Relaxed structures: amorphous Ge32Si24Te44

A learned potential made each cell by melting and quenching, and DFT then relaxed it at 0 K.

A cell of the glass, with its volume free (Ge32Si24Te44), relaxed in r2SCAN+rVV10:
100
Lattice="14.4591 0 0 0 14.4591 0 0 0 14.4591" pbc="T T T"
Ge 1.064 6.621 0.014
Ge 14.309 10.543 0.051
Te 13.939 0.184 0.387
Te 3.126 13.242 0.493
Te 9.677 0.396 0.628
Te 7.136 11.768 0.654
Ge 6.957 3.416 0.794
Si 8.793 9.964 0.944
Te 3.354 9.128 0.958
Si 10.043 6.644 1.514
Te 2.291 2.416 1.558
Ge 2.696 5.376 1.797
Te 10.847 11.179 1.915
Te 12.341 7.6 1.988
Ge 11.092 2.297 2.247
Ge 13.914 2.222 2.315
Ge 8.802 13.05 2.478
Te 6.237 1.499 2.64
Te 8.35 8.162 2.657
Te 0.058 11.015 2.655
Te 9.627 4.514 2.791
Te 5.148 6.404 3.048
Si 2.028 9.513 3.097
Te 5.144 12.245 3.666
Te 13.578 0.099 4.035
Ge 1.498 13.34 3.987
Te 0.891 7.463 4.115
Ge 4.737 4.039 4.443
Te 10.253 1.327 4.62
Ge 3.817 10.183 4.559
Ge 7.754 1.987 4.719
Si 4.738 7.997 4.954
Te 7.157 4.407 5.626
Te 2.792 0.918 5.706
Si 2.745 7.253 5.807
Ge 4.825 13.624 5.849
Te 7.654 9.625 6.114
Ge 6.779 0.492 6.44
Te 2.948 4.856 6.518
Te 12.053 6.361 6.513
Te 0.832 12.013 6.47
Ge 6.354 7.328 6.623
Te 13.909 2.83 6.813
Si 3.015 10.689 6.777
Te 8.45 12.998 6.963
Si 2.594 8.574 7.711
Si 4.625 12.076 7.704
Te 11.87 13.971 7.731
Si 1.626 14.285 7.72
Si 6.852 11.206 7.858
Si 12.281 4.336 7.99
Te 11.664 10.307 8.231
Si 13.982 0.806 8.38
Te 10.033 3.259 8.421
Ge 6.672 4.295 8.425
Ge 6.441 1.765 8.53
Ge 11.233 7.736 8.639
Te 0.439 7.919 8.709
Ge 4.222 5.083 8.937
Te 8.669 7.359 8.895
Te 4.788 7.897 8.867
Te 2.426 2.4 9.23
Ge 3.437 13.524 9.177
Si 4.512 1.107 9.805
Ge 8.137 0.453 9.895
Ge 10.408 13.834 9.938
Ge 7.764 10.922 10.127
Te 13.447 4.681 10.198
Ge 9.517 5.245 10.196
Ge 10.232 11.284 10.21
Ge 2.299 4.991 10.651
Ge 13.851 0.651 10.842
Ge 11.707 6.479 10.8
Te 14.274 12.432 10.839
Ge 0.525 9.154 11.07
Si 2.323 12.802 11.134
Te 6.904 13.075 11.322
Te 7.198 4.474 11.355
Si 11.606 0.567 11.686
Ge 8.214 2.109 11.764
Te 3.433 10.699 11.841
Te 6.989 9.166 11.966
Si 4.334 1.616 12.104
Ge 12.795 8.304 12.07
Te 2.273 7.348 12.213
Ge 11.051 10.089 12.256
Te 10.66 2.815 12.454
Si 3.386 3.78 12.492
Si 2.719 14.434 12.746
Si 0.728 1.167 12.785
Si 9.145 9.012 13.266
Te 6.426 1.238 13.605
Te 9.38 6.507 13.568
Si 1.455 3.151 13.712
Si 11.702 13.971 13.78
Te 13.874 4.563 13.931
Ge 12.036 11.587 13.988
Si 2.268 10.997 14.095
Te 4.714 5.02 14.314
Si 13.646 8.176 14.348

A cell of the glass, with its volume free (Ge32Si24Te44), relaxed in r2SCAN+rVV10:
100
Lattice="14.4548 0 0 0 14.4548 0 0 0 14.4548" pbc="T T T"
Ge 12.134 10.82 0.543
Ge 0.128 11.15 0.493
Ge 11.647 8.302 0.647
Si 8.296 9.899 0.563
Te 0.398 3.769 0.687
Te 4.386 4.126 0.879
Te 4.258 10.207 0.868
Ge 4.141 7.295 1.093
Te 2.446 0.374 1.404
Si 8.916 12.014 1.351
Ge 7.857 5.23 1.606
Te 7.329 1.202 2.011
Te 12.772 0.503 2.191
Si 6.365 3.527 2.329
Si 11.325 4.046 2.26
Ge 6.493 7.16 2.267
Ge 14.251 7.15 2.389
Si 13.518 4.84 2.542
Si 8.285 8.768 2.613
Ge 0.71 1.993 2.689
Te 11.012 11.665 2.707
Si 10.513 7.799 2.783
Si 9.765 5.576 2.962
Te 0.949 10.987 2.987
Ge 2.866 4.14 3.181
Ge 7.327 12.645 3.236
Si 11.156 2.044 3.429
Te 2.431 6.861 3.38
Ge 2.184 13.257 3.397
Si 8.973 1.333 3.952
Si 5.164 4.068 4.272
Te 12.537 8.006 4.39
Ge 4.683 10.027 4.402
Te 4.529 12.783 4.449
Te 7.494 10.212 4.585
Ge 13.107 13.961 4.831
Te 14.2 3.895 4.857
Te 6.364 6.308 4.862
Si 8.712 5.105 5.018
Te 9.002 13.582 5.151
Te 1.195 0.343 5.317
Ge 12.455 1.884 5.466
Si 8.212 2.832 5.595
Te 5.771 2.541 6.201
Ge 12.341 5.441 6.711
Te 9.833 6.39 6.842
Te 1.198 7.496 6.786
Ge 3.366 13.58 6.928
Ge 4.515 10.33 7.005
Te 1.874 11.274 6.958
Ge 11.781 3.092 7.502
Ge 9.415 2.509 7.702
Te 12.058 9.27 7.734
Te 12.769 13.009 7.845
Si 13.47 7.201 8.085
Te 5.564 12.409 8.157
Te 8.406 10.78 8.346
Te 4.94 6.3 8.476
Si 2.429 6.182 8.601
Te 1.522 3.888 8.726
Si 0.57 12.424 8.946
Ge 4.794 8.861 8.97
Te 1.606 0.243 9.238
Te 9.311 0.225 9.224
Te 8.207 3.899 9.499
Ge 10.243 9.416 9.626
Si 11.832 14.442 9.722
Te 12.689 2.348 9.839
Te 8.453 7.423 10.033
Si 6.903 9.554 9.977
Te 5.618 0.813 10.079
Si 13.954 7.425 10.371
Si 1.838 7.24 10.57
Te 3 9.465 10.759
Ge 5.173 3.356 11.031
Si 3.418 0.167 11.07
Ge 14.302 11.723 11.102
Ge 9.381 2.276 11.277
Ge 0.921 3.75 11.471
Ge 13.405 9.49 11.491
Te 12.533 5.861 11.678
Si 12.62 13.346 11.697
Ge 10.976 9.956 11.908
Te 6.908 11.168 11.901
Te 3.065 2.219 12.49
Te 2.472 5.765 12.456
Ge 8.483 6.817 12.653
Te 3.604 12.675 12.677
Te 7.087 2.573 12.919
Te 14.146 0.426 13.042
Te 5.921 7.322 13.004
Si 11.184 12.066 13.053
Ge 1.027 12.629 13.108
Te 0.598 8.892 13.539
Ge 9.796 8.652 13.603
Ge 8.598 4.576 13.819
Si 6.253 9.712 13.904
Te 9.385 13.617 13.871
Te 11.025 3.601 14.205
Ge 13.486 6.765 14.276

A cell of the glass, with its volume free (Ge32Si24Te44), relaxed in r2SCAN+rVV10:
100
Lattice="14.2039 0 0 0 14.2039 0 0 0 14.2039" pbc="T T T"
Si 1.961 12.259 0.03
Te 1.08 1.787 0.075
Te 6.626 11.343 0.448
Ge 4.343 9.442 0.575
Te 3.62 4.776 0.727
Ge 8.998 2.372 0.787
Si 14.048 12.937 0.842
Te 10.3 13.784 0.773
Te 7.866 4.943 0.915
Ge 0.377 4.326 0.966
Te 9.504 8.298 1.179
Ge 10.457 10.949 1.209
Te 13.194 10.543 1.448
Te 11.997 3.009 1.615
Ge 10.665 5.739 1.573
Ge 4.298 0.351 1.695
Ge 5.516 2.508 1.834
Te 13.398 6.887 2.002
Te 2.545 10.926 2.105
Ge 5.464 12.515 2.691
Te 5.454 8.241 2.817
Ge 0.061 14.028 2.96
Ge 2.292 0.804 3.134
Ge 3.371 6.3 3.115
Ge 7.597 1.892 3.226
Si 12.673 1.526 3.522
Ge 10.117 8.031 3.72
Te 1.797 3.364 3.783
Te 7.674 13.539 3.76
Si 12.848 10.708 4.036
Si 5.024 10.468 4.116
Si 12.301 6.974 4.21
Te 10.312 10.781 4.187
Te 8.193 6.088 4.441
Ge 9.686 3.773 4.85
Si 14.014 12.58 4.831
Te 10.817 0.513 4.964
Ge 13.698 3.073 5.013
Te 1.697 8.094 4.997
Te 6.014 2.779 5.346
Ge 4.615 5.108 5.286
Te 3.511 13.98 5.28
Ge 11.957 4.882 5.377
Ge 13.395 8.796 5.395
Si 3.094 10.131 5.512
Te 7.018 10.658 5.755
Si 1.902 12.109 5.779
Si 12.722 13.805 6.389
Ge 6.423 6.417 6.471
Te 2.933 4.509 7.196
Si 6.198 8.787 7.222
Ge 5.875 0.805 7.272
Te 9.983 7.412 7.287
Te 13.773 1.719 7.366
Ge 9.142 3.522 7.389
Si 11.861 5.69 7.632
Si 4.036 9.596 7.601
Si 13.212 9.063 7.813
Te 8.539 1.007 8.024
Te 9.953 11.332 8.045
Ge 1.63 12.536 8.111
Si 12.157 12.549 8.307
Ge 2.026 0.839 8.431
Te 7.307 5.058 8.55
Te 13.944 6.751 8.581
Si 11.055 9.163 8.713
Ge 14.024 11.068 8.882
Te 4.125 11.87 8.944
Te 11.129 3.855 9.145
Te 3.09 7.907 9.233
Ge 4.538 4.718 9.403
Te 7.17 9.077 9.544
Te 4.838 1.952 9.607
Te 11.611 14.145 10.181
Ge 7.38 1.51 10.597
Si 4.941 8.796 10.744
Te 7.091 13.022 10.888
Te 1.19 0.217 10.981
Te 2.312 4.888 11.092
Si 10.905 8.843 11.07
Si 13.886 10.818 11.267
Si 4.058 10.888 11.394
Te 9.552 6.807 11.583
Si 12.147 12.343 11.916
Te 13.193 8.505 12.016
Ge 13.371 1.686 12.323
Te 10.044 10.934 12.299
Ge 3.026 1.735 12.373
Ge 1.848 10.673 12.404
Te 10.006 3.012 12.509
Ge 7.421 3.988 12.552
Te 13.506 5.003 12.573
Te 5.601 7.183 12.567
Si 5.381 12.44 12.665
Si 3.243 6.314 12.93
Ge 11.05 5.376 13.295
Ge 3.669 13.846 13.632
Te 6.652 1.581 13.742
Si 12.443 13.868 13.657
Te 1.823 8.254 13.762

A cell of the glass, with its volume free (Ge32Si24Te44), relaxed in r2SCAN+rVV10:
100
Lattice="14.494 0 0 0 14.494 0 0 0 14.494" pbc="T T T"
Te 4.37 3.526 0.021
Ge 10.88 0.117 0.312
Te 14.314 5.541 0.269
Si 3.308 12.617 0.379
Si 8.552 0.073 0.777
Si 13.045 9.265 0.785
Ge 5.282 13.854 0.79
Te 11.473 2.675 0.913
Si 2.305 8.959 1.083
Ge 12.707 13.155 1.095
Te 11.029 7.848 1.368
Ge 9.354 4.759 1.505
Si 0.216 14.382 1.482
Te 3.088 6.788 2.117
Te 7.285 7.063 2.055
Si 1.8 12.757 2.153
Te 5.988 10.34 2.736
Ge 1.378 10.488 2.712
Te 0.28 2.072 2.876
Si 13.568 10.015 2.89
Te 9.879 11.245 2.962
Ge 8.003 0.515 3.076
Si 12.314 11.952 3.118
Si 5.724 14.232 3.124
Si 11.18 2.827 3.455
Si 5.244 6.631 3.467
Te 3.713 1.166 3.697
Te 8.601 3.113 3.684
Te 5.138 4.162 3.9
Te 12.45 4.979 3.871
Ge 7.808 8.819 4.168
Si 2.389 13.584 4.234
Si 5.686 12.2 4.357
Ge 9.175 13.289 4.475
Te 13.198 8.524 4.868
Te 2.25 9.954 5.117
Ge 12.902 12.566 5.341
Ge 14.227 1.782 5.446
Si 3.621 12.031 5.418
Ge 11.764 1.668 5.467
Te 9.125 6.177 5.627
Ge 0.44 13.942 5.625
Te 5.467 7.911 5.71
Te 1.849 5.73 5.816
Ge 10.99 13.934 5.985
Te 7.529 12.033 6.126
Si 4.049 4.503 6.173
Ge 11.451 5.252 6.323
Si 12.881 10.46 6.503
Te 6.902 1.661 6.856
Ge 0.91 3.532 6.87
Si 10.96 3.074 7.221
Si 5.483 5.899 7.378
Te 3.25 2.494 7.485
Ge 7.828 5.421 7.78
Te 10.838 9.881 7.789
Te 3.774 12.746 7.826
Ge 1.163 13.075 7.811
Te 12.948 6.628 8.03
Ge 8.703 3.102 8.1
Te 0.14 10.702 8.301
Ge 7.299 13.881 8.274
Te 10.051 13.97 8.422
Si 14.094 4.457 8.685
Te 3.122 8.49 8.802
Te 12.423 2.617 9.243
Ge 4.352 6.095 9.503
Te 8.492 7.204 9.581
Ge 11.615 11.776 9.644
Ge 0.78 7.546 9.876
Te 0.438 14.421 9.918
Te 5.295 9.873 10.034
Si 6.109 7.489 10.421
Ge 8.49 2.652 10.513
Te 5.994 3.593 10.593
Te 1.12 4.964 10.587
Te 9.294 11.039 11.071
Te 1.415 12.197 11.394
Ge 7.233 12.899 11.369
Te 4.273 0.466 11.705
Si 8.563 0.538 11.727
Ge 13.467 10.879 11.711
Te 12.128 7.707 11.87
Te 10.02 4.224 11.985
Ge 0.085 8.64 11.992
Te 11.066 0.126 12.215
Te 5.761 7.271 12.934
Ge 6.175 4.708 12.99
Si 2.462 13.841 13.077
Si 7.713 1.552 13.677
Ge 10.05 11.333 13.68
Te 0.857 1.12 13.846
Si 5.372 1.309 13.859
Ge 8.287 3.866 13.9
Ge 11.837 5.955 13.881
Te 3.634 10.312 13.853
Te 9.205 8.789 13.985
Ge 12.565 11.228 13.992
Te 7.401 12.475 14.323
Ge 0.405 8.028 14.363

A cell of the glass, with its volume free (Ge32Si24Te44), relaxed in r2SCAN+rVV10:
100
Lattice="14.4134 0 0 0 14.4134 0 0 0 14.4134" pbc="T T T"
Te 1.167 13.67 0.206
Si 1.078 1.792 0.612
Si 10.983 6.432 0.591
Te 3.938 8.862 0.554
Ge 5.779 1.639 0.726
Si 10.248 4.28 1.242
Te 9.979 12.153 1.547
Ge 4.731 13.925 1.689
Si 12.063 2.897 1.806
Ge 12.389 13.384 1.952
Te 8.006 8.45 2.163
Ge 14.339 6.25 2.488
Te 6.423 12.079 2.451
Ge 12.105 7.238 2.572
Ge 2.547 9.859 2.594
Ge 1.184 2.552 2.945
Ge 8.582 14.303 2.907
Si 13.696 3.983 3.14
Te 6.683 2.158 3.235
Te 8.88 4.572 3.307
Te 3.895 5.801 3.342
Ge 9.593 10.219 3.256
Te 11.267 1.067 3.415
Ge 1.864 7.512 3.487
Te 13.588 11.196 3.592
Ge 11.811 9.338 3.786
Si 3.467 14.296 3.78
Ge 4.74 10.628 3.982
Te 0.953 0.263 4.204
Ge 10.919 5.817 4.249
Si 2.936 3.65 4.254
Ge 4.525 1.886 4.58
Te 12.639 4.16 5.4
Ge 1.169 10.834 5.441
Ge 8.592 11.006 5.442
Ge 8.228 13.463 5.392
Si 1.185 8.382 5.644
Te 6.436 9.392 5.732
Te 3.873 12.585 5.688
Te 9.645 7.044 6.126
Si 11.451 8.763 6.087
Te 2.031 4.142 6.59
Ge 6.11 13.712 6.706
Si 5.276 1.566 6.795
Te 9.269 2.612 6.765
Ge 14.059 1.829 6.897
Te 13.511 7.443 6.929
Te 12.351 13.938 7.029
Ge 9.664 0.018 7.223
Te 6.331 5.31 7.152
Te 10.376 10.642 7.366
Te 2.737 7.857 7.571
Si 6.959 2.915 7.686
Te 0.419 11.312 7.947
Ge 3.403 2.424 8.045
Ge 5.079 10.271 8.074
Te 1.58 0.571 8.609
Ge 0.547 8.838 8.774
Te 12.328 2.931 8.894
Te 6.393 12.516 8.971
Si 6.72 6.199 9.512
Te 6.933 8.75 9.53
Ge 12.08 0.277 9.611
Te 10.746 6.848 9.697
Te 9.557 13.945 9.82
Te 6.728 2.24 10.125
Te 1.097 5.311 10.114
Ge 4.322 3.266 10.222
Te 12.567 10.913 10.588
Te 4.477 5.85 10.737
Si 13.919 3.488 10.776
Si 0.191 7.59 10.841
Ge 8.689 5.572 10.931
Ge 0.908 1.547 11.03
Te 2.637 10.516 11.305
Ge 13.865 13.978 11.312
Si 12.409 7.252 11.509
Te 10.244 3.139 11.733
Si 3.138 1.899 11.876
Ge 5.83 8.397 12.082
Te 4.481 14.182 12.056
Ge 0.232 11.667 12.2
Si 12.176 9.316 12.48
Si 12.536 3.677 12.674
Si 7.717 6.863 12.821
Ge 1.603 8.284 12.788
Te 6.435 11.003 12.759
Te 9.84 9.876 13.079
Te 12.14 0.019 13.374
Si 12.577 5.875 13.38
Si 4.029 10.904 13.471
Te 6.647 4.724 13.858
Te 2.968 3.158 14.023
Ge 8.842 3.283 13.98
Si 3.572 13.093 14.202
Te 8.255 0.762 14.297
Si 13.221 2.136 14.324
Te 13.969 9.579 14.263
Te 0.501 5.781 14.38
Si 9.184 7.814 14.381

A cell of the glass, with its volume free (Ge32Si24Te44), relaxed in r2SCAN+rVV10:
100
Lattice="14.4892 0 0 0 14.4892 0 0 0 14.4892" pbc="T T T"
Ge 10.488 2.167 0.206
Te 9.431 11.985 0.221
Si 6.855 11.497 0.454
Ge 12.779 3.236 0.704
Ge 6.613 9.071 0.726
Ge 3.901 10.875 0.694
Te 1.804 5.524 0.825
Te 1.787 12.618 1.004
Te 9.011 8.021 1.126
Si 7.241 0.622 1.247
Ge 1.084 8.103 1.507
Te 0.348 1.868 1.606
Si 5.847 2.479 1.762
Si 10.014 10.198 1.881
Te 12.568 10.245 1.96
Te 9.458 1.201 2.398
Te 11.705 4.889 2.438
Te 6.27 13.056 2.391
Te 4.973 5.867 2.714
Ge 7.287 4.206 2.805
Te 3.177 9.413 2.879
Te 3.873 1.454 3.028
Ge 5.688 8.413 3.022
Ge 0.363 7.197 3.78
Te 13.051 14.134 3.838
Ge 0.598 3.086 3.907
Si 13.763 5.072 3.866
Ge 9.782 10.436 4.291
Si 12.186 10.286 4.477
Ge 6.374 0.758 4.643
Ge 2.975 3.245 4.721
Te 9.762 6.26 5.249
Si 13.343 8.376 5.243
Si 13.844 1.554 5.338
Te 6.886 3.327 5.33
Ge 4.302 5.374 5.273
Ge 6.531 8.568 5.445
Si 13.148 12.205 5.436
Ge 2.039 6.509 5.508
Si 8.917 8.6 5.583
Si 8.589 12.031 5.645
Te 8.863 14.477 5.737
Te 6.2 11.152 5.845
Te 1.019 11.629 5.956
Si 13.082 4.837 6.075
Te 11.745 2.71 6.239
Si 11.969 6.831 6.371
Te 4.612 14.127 6.418
Ge 3.037 1.658 6.692
Si 0.264 9.373 6.815
Ge 5.313 7.124 7.179
Te 0.676 0.726 7.315
Te 0.8 4.852 7.271
Te 2.544 8.413 7.263
Te 11.896 12.879 7.64
Ge 9.494 11.566 7.809
Ge 9.617 9.119 7.883
Te 7.525 5.867 8.38
Si 11.622 7.908 8.395
Te 6.589 1.717 8.655
Si 13.489 9.295 8.798
Ge 4.047 2.274 8.911
Si 13.206 11.515 9.421
Te 3.616 4.818 9.488
Si 8.13 8.117 9.457
Te 1.142 12.258 9.637
Te 8.32 13.038 9.556
Te 5.998 9.379 9.724
Te 11.012 4.016 9.829
Si 11.306 6.58 10.298
Te 13.067 0.693 10.48
Ge 5.96 5.283 10.508
Ge 6.904 3.092 10.823
Te 0.362 8.565 10.805
Ge 4.064 0.838 11.053
Ge 7.994 11.017 11.272
Te 11.721 11.393 11.473
Ge 9.168 3.183 11.632
Te 0.161 4.578 11.629
Si 13.276 6.779 11.576
Te 9.449 7.613 11.615
Te 4.194 12.675 11.84
Ge 0.456 13.613 11.814
Ge 12.487 2.939 11.963
Ge 11.462 13.919 12.189
Si 5.817 1.793 12.475
Ge 9.569 0.945 12.686
Te 1.928 1.209 12.656
Ge 5.852 9.01 12.693
Te 5.98 6.376 12.839
Si 6.638 12.458 12.789
Te 3.203 9.408 13.076
Si 7.338 0.216 13.381
Ge 14.24 11.942 13.678
Te 9.093 4.316 13.964
Te 12.648 7.091 13.995
Te 4.632 3.239 14.15
Si 14.118 5.043 14.193
Ge 3.613 14.194 14.238
Te 12.727 14.043 14.452
